Relaxed structures: P42/mnm IrO2(110) on Fm-3m Mg2Sn(110)

5 cells of IrO2(110) on 3 of Mg2Sn(110), with [1-11] along [001]; the film is strained by +1.2% and −4.7% in the plane and +0.4% along its normal. The learned potential PET-MAD placed the film on the substrate, for up to three pairs of terminations. DFT then relaxed up to 6 Å on each side of the interface, with the rest of the substrate held and the rest of the film rigid, and the same atoms of each slab alone.

The interface (40 Ir, 60 Mg, 80 O and 30 Sn atoms), relaxed in r2SCAN+rVV10:
210
Lattice="0 6.7374 0 -14.2922 0 0 0 0 48" pbc="T T F"
Sn -11.908 3.37 6.588
Sn -7.144 3.37 6.588
Sn -2.38 3.37 6.588
Mg -14.29 1.825 6.873
Mg -9.525 1.825 6.873
Mg -4.761 1.825 6.873
Mg -14.289 4.908 6.874
Mg -9.525 4.908 6.874
Mg -4.761 4.908 6.874
Sn -9.53 0 9.083
Sn -4.766 0 9.083
Sn -0.001 0 9.083
Mg -11.91 1.732 9.056
Mg -7.146 1.732 9.056
Mg -2.381 1.732 9.056
Mg -11.908 5.004 9.054
Mg -7.143 5.004 9.054
Mg -2.379 5.004 9.054
Mg -9.528 1.684 11.479
Mg -4.764 1.684 11.479
Mg 0 1.684 11.479
Sn -11.91 3.369 11.479
Sn -7.146 3.369 11.479
Sn -2.382 3.369 11.479
Mg -9.528 5.053 11.479
Mg -4.764 5.053 11.479
Mg 0 5.053 11.479
Sn -9.528 0 13.861
Sn -4.764 0 13.861
Sn 0 0 13.861
Mg -11.91 1.684 13.861
Mg -7.146 1.684 13.861
Mg -2.382 1.684 13.861
Mg -11.91 5.053 13.861
Mg -7.146 5.053 13.861
Mg -2.382 5.053 13.861
Mg -9.528 1.684 16.243
Mg -4.764 1.684 16.243
Mg 0 1.684 16.243
Sn -11.91 3.369 16.243
Sn -7.146 3.369 16.243
Sn -2.382 3.369 16.243
Mg -9.528 5.053 16.243
Mg -4.764 5.053 16.243
Mg 0 5.053 16.243
Sn -9.528 0 18.625
Sn -4.764 0 18.625
Sn 0 0 18.625
Mg -11.91 1.684 18.625
Mg -7.146 1.684 18.625
Mg -2.382 1.684 18.625
Mg -11.91 5.053 18.625
Mg -7.146 5.053 18.625
Mg -2.382 5.053 18.625
Mg -9.528 1.684 21.008
Mg -4.764 1.684 21.008
Mg 0 1.684 21.008
Sn -11.91 3.369 21.008
Sn -7.146 3.369 21.008
Sn -2.382 3.369 21.008
Mg -9.528 5.053 21.008
Mg -4.764 5.053 21.008
Mg 0 5.053 21.008
Sn -9.528 0 23.39
Sn -4.764 0 23.39
Sn 0 0 23.39
Mg -11.91 1.684 23.39
Mg -7.146 1.684 23.39
Mg -2.382 1.684 23.39
Mg -11.91 5.053 23.39
Mg -7.146 5.053 23.39
Mg -2.382 5.053 23.39
Mg -4.709 5.007 25.601
Mg -4.809 1.636 25.706
Mg -0.003 1.648 25.726
Mg -9.491 1.797 25.7
Mg -9.556 4.97 25.696
Sn -11.996 3.386 25.817
Mg -0.01 5.076 25.777
Sn -2.38 3.313 25.942
Sn -7.051 3.364 25.871
Sn -9.563 0.029 27.78
Mg -11.991 5.395 28.181
Mg -2.179 5.157 28.306
Mg -7.059 1.196 28.406
Sn -5.168 5.156 28.377
Mg -3.263 1.931 28.498
Mg -11.123 2.279 28.495
Mg -8.056 4.53 28.531
Sn -14.087 1.272 28.566
O -2.433 0.147 29.224
O -5.176 1.463 29.32
O -10.968 4.061 29.341
O -13.661 5.458 29.318
O -7.984 2.774 29.364
O -1.787 4.477 30.103
O -7.518 0.465 30.409
O -10.435 1.769 30.444
O -2.831 2.405 30.441
Ir -9.489 0.056 30.482
Ir -3.766 4.147 30.539
Ir -0.882 2.735 30.589
O -8.53 5.08 30.558
Ir -6.572 5.467 30.632
Ir -0.878 6.17 30.618
O -11.434 6.411 30.618
Ir -3.773 0.741 30.723
Ir -12.4 1.387 30.665
O -13.276 3.115 30.731
Ir -9.479 3.413 30.684
Ir -12.353 4.752 30.724
Ir -6.583 2.139 30.754
O -5.659 3.774 30.947
O -4.669 5.838 30.917
O -14.289 1.065 31.19
O -2.311 0.06 31.876
O -5.165 1.431 31.943
O -8.057 2.761 31.916
O -10.896 4.082 31.908
O -13.799 5.451 31.884
O -9.441 0.135 32.622
O -3.676 4.16 32.637
O -12.256 1.51 32.687
O -0.872 2.92 32.661
O -6.624 5.531 32.66
Ir -5.155 4.842 33.848
O -11.801 5.884 33.835
Ir -2.297 0.127 33.857
O -0.368 0.498 33.877
Ir -10.864 0.797 33.864
O -7.095 1.106 33.883
Ir -5.157 1.471 33.879
O -3.218 1.843 33.851
Ir -13.737 2.155 33.865
O -9.949 2.453 33.896
Ir -8.021 2.82 33.872
O -6.084 3.185 33.866
Ir -2.297 3.503 33.867
O -12.815 3.808 33.876
Ir -10.878 4.163 33.866
O -8.948 4.534 33.856
O -1.379 5.157 33.892
Ir -13.743 5.522 33.859
Ir -8.029 6.194 33.859
O -4.229 6.496 33.876
O -9.446 0.129 35.084
O -12.305 1.476 35.084
O -0.871 2.824 35.084
O -3.729 4.171 35.084
O -6.588 5.519 35.084
O -2.3 0.133 35.828
O -5.158 1.48 35.828
O -8.017 2.828 35.828
O -10.875 4.175 35.828
O -13.734 5.523 35.828
O -7.507 0.5 37.045
O -10.365 1.847 37.045
O -13.224 3.195 37.045
O -1.79 4.542 37.045
O -4.648 5.89 37.045
Ir -9.445 0.134 37.054
Ir -3.729 0.807 37.051
O -14.241 1.113 37.068
Ir -12.303 1.481 37.054
Ir -6.587 2.155 37.051
O -2.808 2.461 37.068
Ir -0.869 2.829 37.054
Ir -9.446 3.502 37.051
O -5.666 3.808 37.068
Ir -3.728 4.176 37.054
Ir -12.304 4.85 37.051
O -8.524 5.155 37.068
Ir -6.586 5.524 37.054
Ir -0.87 6.197 37.051
O -11.383 6.503 37.068
O -2.308 0.116 38.249
O -5.167 1.463 38.249
O -8.025 2.811 38.249
O -10.883 4.158 38.249
O -13.742 5.506 38.249
O -9.438 0.157 39.009
O -12.296 1.504 39.009
O -0.862 2.852 39.009
O -3.721 4.199 39.009
O -6.579 5.546 39.009
Ir -2.287 0.165 40.175
Ir -5.146 1.513 40.175
Ir -8.004 2.86 40.175
Ir -10.863 4.208 40.175
Ir -13.721 5.555 40.175
O -0.354 0.523 40.297
Ir -10.862 0.839 40.268
O -7.077 1.153 40.292
O -3.212 1.871 40.297
Ir -13.72 2.186 40.268
O -9.936 2.501 40.292
O -6.071 3.218 40.297
Ir -2.287 3.534 40.268
O -12.794 3.848 40.292
O -8.929 4.566 40.297
Ir -5.145 4.881 40.268
O -1.36 5.196 40.292
O -11.788 5.913 40.297
Ir -8.004 6.229 40.268
O -4.219 6.543 40.292
O -9.434 0.161 41.422
O -12.293 1.509 41.422
O -0.859 2.856 41.422
O -3.717 4.204 41.422
O -6.576 5.551 41.422

The strained slab of P42/mnm IrO2(110) alone (40 Ir and 80 O atoms), relaxed in r2SCAN+rVV10:
120
Lattice="0 6.7374 0 -14.2922 0 0 0 0 25.6" pbc="T T F"
O -2.281 0.163 6.82
O -5.139 1.511 6.819
O -7.998 2.858 6.82
O -10.856 4.206 6.82
O -13.715 5.553 6.82
O -7.486 0.538 8.008
Ir -3.705 0.849 7.994
O -14.214 1.159 7.966
O -10.345 1.885 8.008
Ir -6.563 2.196 7.994
O -2.781 2.507 7.966
O -13.203 3.233 8.008
Ir -9.422 3.543 7.994
O -5.639 3.854 7.966
O -1.769 4.58 8.008
Ir -12.28 4.891 7.994
O -8.498 5.201 7.966
O -4.628 5.928 8.008
Ir -0.847 6.239 7.994
O -11.356 6.549 7.967
Ir -9.42 0.177 8.08
Ir -12.278 1.524 8.08
Ir -0.845 2.872 8.08
Ir -3.703 4.219 8.079
Ir -6.562 5.567 8.08
O -2.282 0.164 9.231
O -5.14 1.512 9.231
O -7.998 2.859 9.231
O -10.856 4.207 9.231
O -13.715 5.554 9.231
O -9.473 0.065 9.998
O -12.332 1.412 9.998
O -0.898 2.76 9.998
O -3.756 4.107 9.998
O -6.615 5.455 9.998
Ir -2.296 0.127 11.19
O -0.364 0.489 11.218
Ir -10.873 0.799 11.21
O -7.088 1.107 11.172
Ir -5.154 1.475 11.19
O -3.223 1.836 11.218
Ir -13.732 2.147 11.21
O -9.946 2.455 11.172
Ir -8.013 2.822 11.19
O -6.081 3.184 11.217
Ir -2.298 3.494 11.21
O -12.805 3.803 11.172
Ir -10.871 4.17 11.19
O -8.94 4.531 11.218
Ir -5.156 4.842 11.21
O -1.371 5.15 11.172
Ir -13.729 5.517 11.19
O -11.798 5.879 11.218
Ir -8.015 6.189 11.21
O -4.229 6.498 11.172
O -9.442 0.128 12.427
O -12.3 1.476 12.427
O -0.866 2.823 12.427
O -3.725 4.171 12.427
O -6.583 5.518 12.427
O -2.296 0.132 13.171
O -5.154 1.48 13.171
O -8.012 2.827 13.171
O -10.871 4.175 13.171
O -13.729 5.522 13.171
Ir -9.44 0.133 14.397
O -7.502 0.499 14.388
Ir -3.724 0.806 14.394
O -14.237 1.113 14.411
Ir -12.299 1.48 14.397
O -10.361 1.847 14.388
Ir -6.583 2.154 14.394
O -2.803 2.46 14.411
Ir -0.865 2.828 14.397
O -13.219 3.194 14.388
Ir -9.441 3.502 14.394
O -5.662 3.807 14.411
Ir -3.723 4.175 14.397
O -1.785 4.542 14.388
Ir -12.3 4.849 14.394
O -8.52 5.155 14.411
Ir -6.582 5.523 14.397
O -4.644 5.889 14.388
Ir -0.866 6.197 14.394
O -11.378 6.502 14.411
O -2.304 0.115 15.592
O -5.162 1.463 15.592
O -8.021 2.81 15.592
O -10.879 4.158 15.592
O -13.738 5.505 15.592
O -9.433 0.156 16.352
O -12.292 1.504 16.352
O -0.858 2.851 16.352
O -3.716 4.198 16.352
O -6.575 5.546 16.352
Ir -2.283 0.165 17.517
Ir -5.141 1.512 17.517
Ir -8 2.86 17.517
Ir -10.858 4.207 17.517
Ir -13.716 5.555 17.517
O -0.349 0.523 17.639
Ir -10.858 0.838 17.61
O -7.073 1.153 17.634
O -3.208 1.87 17.639
Ir -13.716 2.186 17.61
O -9.931 2.5 17.634
O -6.066 3.218 17.639
Ir -2.282 3.533 17.61
O -12.79 3.848 17.634
O -8.925 4.565 17.639
Ir -5.141 4.881 17.61
O -1.356 5.195 17.634
O -11.783 5.913 17.639
Ir -7.999 6.228 17.61
O -4.215 6.543 17.634
O -9.43 0.161 18.765
O -12.288 1.508 18.765
O -0.854 2.856 18.765
O -3.713 4.203 18.765
O -6.571 5.551 18.765
